Relaxed crystal structures

TiGeRuO6 (C2221), relaxed in r2SCAN:
{"group": "C222_1", "cell": {"a": 4.951, "b": 8.822, "c": 8.992}, "sites": [["Ti", "4a", 0.0933, 0, 0], ["Ge", "4b", 0, 0.248, 0.25], ["Ru", "4b", 0, 0.58, 0.25], ["O", "8c", 0.1645, 0.0904, 0.3746], ["O", "8c", 0.1706, 0.4065, 0.3604], ["O", "8c", 0.2089, 0.2854, 0.6283]]}

TiGeRuO6 (P42nm), relaxed in r2SCAN:
{"group": "P4_2nm", "cell": {"a": 4.543, "c": 8.85}, "sites": [["Ti", "2a", 0, 0, 0], ["Ge", "2a", 0, 0, 0.3416], ["Ru", "2a", 0, 0, 0.6776], ["O", "4c", 0.308, 0.308, 1.004], ["O", "4c", 0.2926, 0.2926, 0.3488], ["O", "4c", 0.3069, 0.3069, 0.6803]]}

TiGeRuO6 (Pmn21), relaxed in r2SCAN:
{"group": "Pmn2_1", "cell": {"a": 2.99, "b": 4.514, "c": 13.545}, "sites": [["Ti", "2a", 0, 0.2535, 0], ["Ge", "2a", 0, 0.2511, 0.336], ["Ru", "2a", 0, 0.244, 0.6712], ["O", "2a", 0, 0.5547, 0.1037], ["O", "2a", 0, 0.9375, 0.8981], ["O", "2a", 0, 0.5482, 0.4333], ["O", "2a", 0, 0.9564, 0.2374], ["O", "2a", 0, 0.5581, 0.7718], ["O", "2a", 0, 0.9399, 0.5656]]}

TiGeRuO6 (Cmm2), relaxed in r2SCAN:
{"group": "Cmm2", "cell": {"a": 6.375, "b": 6.376, "c": 35.77}, "sites": [["Ti", "2a", 0, 0, 0], ["Ti", "2b", 0, 0.5, 0.0412], ["Ti", "2a", 0, 0, 0.0836], ["Ti", "2b", 0, 0.5, 0.125], ["Ti", "2a", 0, 0, 0.1672], ["Ti", "2b", 0, 0.5, 0.2088], ["Ti", "2a", 0, 0, 0.2508], ["Ti", "2b", 0, 0.5, 0.2922], ["Ge", "2a", 0, 0, 0.3335], ["Ge", "2b", 0, 0.5, 0.3733], ["Ge", "2a", 0, 0, 0.4129], ["Ge", "2b", 0, 0.5, 0.4526], ["Ge", "2a", 0, 0, 0.4921], ["Ge", "2b", 0, 0.5, 0.5319], ["Ge", "2a", 0, 0, 0.5713], ["Ge", "2b", 0, 0.5, 0.6113], ["Ru", "2a", 0, 0, 0.6537], ["Ru", "2b", 0, 0.5, 0.6962], ["Ru", "2a", 0, 0, 0.7406], ["Ru", "2b", 0, 0.5, 0.7834], ["Ru", "2a", 0, 0, 0.8269], ["Ru", "2b", 0, 0.5, 0.8699], ["Ru", "2a", 0, 0, 0.9141], ["Ru", "2b", 0, 0.5, 0.9565], ["O", "4d", 0.3023, 0, 0], ["O", "4e", 0, 0.1956, 0.0416], ["O", "4d", 0.3041, 0, 0.0834], ["O", "4e", 0, 0.1958, 0.1253], ["O", "4d", 0.3039, 0, 0.1671], ["O", "4e", 0, 0.1959, 0.2091], ["O", "4d", 0.3044, 0, 0.2506], ["O", "4e", 0, 0.1918, 0.2936], ["O", "4d", 0.3038, 0, 0.334], ["O", "4e", 0, 0.1931, 0.3733], ["O", "4d", 0.3079, 0, 0.413], ["O", "4e", 0, 0.192, 0.4526], ["O", "4d", 0.308, 0, 0.4923], ["O", "4e", 0, 0.1921, 0.5318], ["O", "4d", 0.3075, 0, 0.5717], ["O", "4e", 0, 0.1957, 0.6108], ["O", "4d", 0.3088, 0, 0.6524], ["O", "4e", 0, 0.1954, 0.6968], ["O", "4d", 0.3041, 0, 0.7399], ["O", "4e", 0, 0.1971, 0.7835], ["O", "4d", 0.3035, 0, 0.8267], ["O", "4e", 0, 0.1952, 0.8708], ["O", "4d", 0.3045, 0, 0.9141], ["O", "4e", 0, 0.1973, 0.9575]]}

TiGeRuO6 (Pc), relaxed in r2SCAN:
{"group": "Pc", "cell": {"a": 30.046, "b": 4.513, "c": 5.401, "beta": 96.58}, "sites": [["Ti", "2a", 0, 0.2489, 0], ["Ti", "2a", 0.0838, 0.2507, 0.7556], ["Ti", "2a", 0.1679, 0.251, 0.5153], ["Ti", "2a", 0.2529, 0.2514, 0.2999], ["Ge", "2a", 0.3345, 0.2475, 0.0356], ["Ge", "2a", 0.4138, 0.2508, 0.789], ["Ge", "2a", 0.4933, 0.2489, 0.5457], ["Ge", "2a", 0.5726, 0.253, 0.2996], ["Ru", "2a", 0.656, 0.2531, 0.046], ["Ru", "2a", 0.7421, 0.2485, 0.7684], ["Ru", "2a", 0.8286, 0.2509, 0.5032], ["Ru", "2a", 0.9145, 0.2486, 0.229], ["O", "2a", 0.0259, 0.5521, 0.2259], ["O", "2a", 0.9744, 0.9546, 0.7579], ["O", "2a", 0.1101, 0.5504, 0.9883], ["O", "2a", 0.0579, 0.9492, 0.5213], ["O", "2a", 0.1946, 0.5519, 0.75], ["O", "2a", 0.142, 0.9489, 0.2835], ["O", "2a", 0.2792, 0.5619, 0.5067], ["O", "2a", 0.2263, 0.9467, 0.0476], ["O", "2a", 0.3586, 0.556, 0.2668], ["O", "2a", 0.3104, 0.9496, 0.8004], ["O", "2a", 0.4381, 0.5595, 0.0219], ["O", "2a", 0.3901, 0.9408, 0.5572], ["O", "2a", 0.5173, 0.5587, 0.7785], ["O", "2a", 0.4693, 0.9403, 0.314], ["O", "2a", 0.5968, 0.5526, 0.5357], ["O", "2a", 0.549, 0.9417, 0.0691], ["O", "2a", 0.6823, 0.556, 0.2635], ["O", "2a", 0.6292, 0.9353, 0.8239], ["O", "2a", 0.7684, 0.5586, -0.0067], ["O", "2a", 0.7159, 0.9432, 0.5516], ["O", "2a", 0.8548, 0.5569, 0.7204], ["O", "2a", 0.8023, 0.9415, 0.2786], ["O", "2a", 0.9411, 0.5497, 0.4546], ["O", "2a", 0.8882, 0.9473, 0.0073]]}

GeRuO4 (P21/c), relaxed in r2SCAN:
{"group": "P2_1/c", "cell": {"a": 6.011, "b": 4.467, "c": 5.354, "beta": 123.84}, "sites": [["Ru", "2a", 0, 0, 0], ["Ge", "2b", 0.5, 0, 0], ["O", "4e", 0.1608, 0.3138, 0.3025], ["O", "4e", 0.6432, 0.3005, 0.3085]]}

TiGeRuO6 (P21), relaxed in r2SCAN:
{"group": "P2_1", "cell": {"a": 27.004, "b": 4.508, "c": 5.979, "beta": 89.81}, "sites": [["Ru", "2a", 0.041, -0.0003, 0.8754], ["Ru", "2a", 0.1231, 0.4997, 0.6262], ["Ru", "2a", 0.2053, 0, 0.3771], ["Ru", "2a", 0.2871, 0.4988, 0.1274], ["Ge", "2a", 0.041, -0.0004, 0.3754], ["Ge", "2a", 0.1231, 0.4997, 0.1263], ["Ge", "2a", 0.2051, -0.0008, 0.8769], ["Ge", "2a", 0.2876, 0.5013, 0.6307], ["Ti", "2a", 0.3716, -0.0054, 0.8765], ["Ti", "2a", 0.3712, -0.0033, 0.382], ["Ti", "2a", 0.4583, 0.498, 0.6279], ["Ti", "2a", 0.4564, 0.4946, 0.1265], ["O", "2a", 0.0903, 0.3151, 0.8857], ["O", "2a", 0.9918, 0.6842, 0.8651], ["O", "2a", 0.1723, 0.1843, 0.6363], ["O", "2a", 0.0739, 0.8151, 0.616], ["O", "2a", 0.2549, 0.3121, 0.3875], ["O", "2a", 0.1559, 0.6844, 0.3667], ["O", "2a", 0.3383, 0.1959, 0.1279], ["O", "2a", 0.2379, 0.8139, 0.1181], ["O", "2a", 0.0914, 0.3021, 0.3646], ["O", "2a", 0.9907, 0.6972, 0.3863], ["O", "2a", 0.1735, 0.1971, 0.1154], ["O", "2a", 0.0727, 0.8021, 0.1371], ["O", "2a", 0.2551, 0.3026, 0.8667], ["O", "2a", 0.1548, 0.6973, 0.8879], ["O", "2a", 0.3384, 0.2024, 0.6265], ["O", "2a", 0.2368, 0.8018, 0.6384], ["O", "2a", 0.4247, 0.3026, 0.8761], ["O", "2a", 0.3201, 0.6912, 0.8663], ["O", "2a", 0.4247, 0.3028, 0.3762], ["O", "2a", 0.319, 0.6947, 0.3898], ["O", "2a", 0.5103, 0.2047, 0.6248], ["O", "2a", 0.4044, 0.805, 0.6266], ["O", "2a", 0.5102, 0.2042, 0.1249], ["O", "2a", 0.4035, 0.8014, 0.1265]]}

TiGeRuO6 (P21/c), relaxed in r2SCAN:
{"group": "P2_1/n", "cell": {"a": 13.85, "b": 4.512, "c": 5.972, "beta": 102.31}, "sites": [["Ti", "2a", 0, 0, 0], ["Ti", "2d", 0, 0, 0.5], ["Ru", "4e", 0.169, 0.5003, 0.8347], ["Ge", "4e", 0.167, 0.4979, 0.3299], ["O", "4e", 0.1024, 0.3096, 0.0615], ["O", "4e", 0.1048, 0.3063, 0.5401], ["O", "4e", 0.2676, 0.1895, 0.8935], ["O", "4e", 0.0669, 0.8078, 0.7826], ["O", "4e", 0.2682, 0.1979, 0.3733], ["O", "4e", 0.0649, 0.7988, 0.283]]}

TiGeRuO6 (P-1), relaxed in r2SCAN:
{"group": "P-1", "cell": {"a": 19.115, "b": 7.029, "c": 5.98, "alpha": 115.01, "beta": 89.89, "gamma": 90.16}, "sites": [["Ru", "2i", 0.0827, 0.7495, 0.8753], ["Ru", "2i", 0.0826, 0.2496, 0.8753], ["Ru", "2i", 0.2478, 0.2495, 0.6245], ["Ru", "2i", 0.2471, 0.7492, 0.6256], ["Ge", "2i", 0.0823, 0.7496, 0.3755], ["Ge", "2i", 0.0826, 0.2494, 0.375], ["Ge", "2i", 0.2477, 0.2488, 0.1256], ["Ge", "2i", 0.2482, 0.7491, 0.1286], ["Ti", "2i", 0.4153, 0.7519, 0.376], ["Ti", "2i", 0.4139, 0.747, 0.8744], ["Ti", "2i", 0.4173, 0.2492, 0.3801], ["Ti", "2i", 0.4143, 0.2497, 0.8851], ["O", "2i", 0.1841, 0.7441, 0.8832], ["O", "2i", 0.9809, 0.7555, 0.8678], ["O", "2i", 0.1829, 0.7535, 0.3669], ["O", "2i", 0.9819, 0.7458, 0.3844], ["O", "2i", 0.0807, 0.557, 0.0385], ["O", "2i", 0.0843, 0.9421, 0.7122], ["O", "2i", 0.0839, 0.5545, 0.5165], ["O", "2i", 0.0811, 0.9445, 0.2341], ["O", "2i", 0.3494, 0.2488, 0.6264], ["O", "2i", 0.1459, 0.2545, 0.6185], ["O", "2i", 0.348, 0.2489, 0.1237], ["O", "2i", 0.147, 0.2449, 0.1341], ["O", "2i", 0.2465, 0.0563, 0.7875], ["O", "2i", 0.2485, 0.4428, 0.4624], ["O", "2i", 0.2481, 0.0538, 0.2663], ["O", "2i", 0.2466, 0.4436, 0.984], ["O", "2i", 0.5187, 0.7505, 0.3758], ["O", "2i", 0.3121, 0.7546, 0.3668], ["O", "2i", 0.519, 0.7493, 0.8732], ["O", "2i", 0.3119, 0.7441, 0.8856], ["O", "2i", 0.4141, 0.5548, 0.5276], ["O", "2i", 0.4159, 0.9447, 0.2213], ["O", "2i", 0.416, 0.5544, 0.0284], ["O", "2i", 0.4146, 0.9439, 0.723]]}

TiGeRuO6 (P21/c), relaxed in r2SCAN+U:
{"group": "P2_1/n", "cell": {"a": 13.853, "b": 4.517, "c": 5.984, "beta": 102.35}, "sites": [["Ti", "2a", 0, 0, 0], ["Ti", "2d", 0, 0, 0.5], ["Ru", "4e", 0.1686, 0.5004, 0.8355], ["Ge", "4e", 0.1672, 0.4985, 0.3306], ["O", "4e", 0.1022, 0.3103, 0.0628], ["O", "4e", 0.1047, 0.3062, 0.5394], ["O", "4e", 0.2676, 0.1885, 0.8952], ["O", "4e", 0.067, 0.8095, 0.7827], ["O", "4e", 0.2683, 0.1981, 0.3722], ["O", "4e", 0.0646, 0.7983, 0.2828]]}

TiGeRuO6 (Pc), relaxed in r2SCAN:
{"group": "Pc", "cell": {"a": 5.978, "b": 27.077, "c": 5.39, "beta": 123.49}, "sites": [["Ru", "2a", 0.0001, 0.0411, 0], ["Ru", "2a", 0, 0.1232, 0.5], ["Ru", "2a", 0.0002, 0.2054, 0.0006], ["Ru", "2a", 0.0006, 0.2872, 0.4986], ["Ge", "2a", 0.5001, 0.0411, -0.0001], ["Ge", "2a", 0.5002, 0.1232, 0.4999], ["Ge", "2a", 0.4999, 0.2053, -0.0006], ["Ge", "2a", 0.5035, 0.2879, 0.5022], ["Ti", "2a", 0.0013, 0.3715, -0.0039], ["Ti", "2a", 0.4974, 0.3716, -0.0042], ["Ti", "2a", -0.0019, 0.4577, 0.4944], ["Ti", "2a", 0.4992, 0.457, 0.4989], ["O", "2a", 0.162, 0.0922, 0.3046], ["O", "2a", 0.8382, 0.99, 0.6953], ["O", "2a", 0.162, 0.0721, 0.8046], ["O", "2a", 0.8381, 0.1743, 0.1955], ["O", "2a", 0.1633, 0.2561, 0.3056], ["O", "2a", 0.8382, 0.1542, 0.6954], ["O", "2a", 0.1608, 0.2364, 0.804], ["O", "2a", 0.8494, 0.3394, 0.203], ["O", "2a", 0.6442, 0.09, 0.3111], ["O", "2a", 0.3559, 0.9921, 0.6888], ["O", "2a", 0.6442, 0.0743, 0.8111], ["O", "2a", 0.3563, 0.1722, 0.1888], ["O", "2a", 0.6429, 0.2548, 0.3076], ["O", "2a", 0.3557, 0.1564, 0.6886], ["O", "2a", 0.6444, 0.2384, 0.8108], ["O", "2a", 0.3505, 0.3382, 0.1992], ["O", "2a", 0.1521, 0.4247, 0.3025], ["O", "2a", 0.8376, 0.319, 0.6975], ["O", "2a", 0.6501, 0.4251, 0.3007], ["O", "2a", 0.3579, 0.3201, 0.6913], ["O", "2a", 0.1492, 0.4034, 0.8003], ["O", "2a", 0.8534, 0.5103, 0.2049], ["O", "2a", 0.6539, 0.4044, 0.8042], ["O", "2a", 0.3518, 0.5106, 0.206]]}

TiGeRuO6 (P21/c), relaxed in r2SCAN:
{"group": "P2_1/c", "cell": {"a": 29.861, "b": 4.491, "c": 5.408, "beta": 94.92}, "sites": [["Ti", "4e", 0.0417, 0.0013, 0.3472], ["Ti", "4e", 0.1245, 0.5019, 0.239], ["Ge", "4e", 0.2066, 0.0018, 0.454], ["Ge", "4e", 0.2862, 0.5044, 0.6949], ["Ru", "4e", 0.37, 0.5031, 0.4291], ["Ru", "4e", 0.4566, 0.0014, 0.6389], ["O", "4e", 0.0132, 0.2274, 0.6253], ["O", "4e", 0.0702, 0.7326, 0.1484], ["O", "4e", 0.0961, 0.2349, 0.4343], ["O", "4e", 0.1525, 0.7079, 0.9449], ["O", "4e", 0.181, 0.2113, 0.7114], ["O", "4e", 0.2311, 0.7015, 0.6875], ["O", "4e", 0.262, 0.1975, 0.4633], ["O", "4e", 0.3108, 0.701, 0.4298], ["O", "4e", 0.3427, 0.1875, 0.2092], ["O", "4e", 0.3966, 0.6954, 0.1438], ["O", "4e", 0.43, 0.1946, 0.9249], ["O", "4e", 0.4831, 0.6929, 0.8609]]}
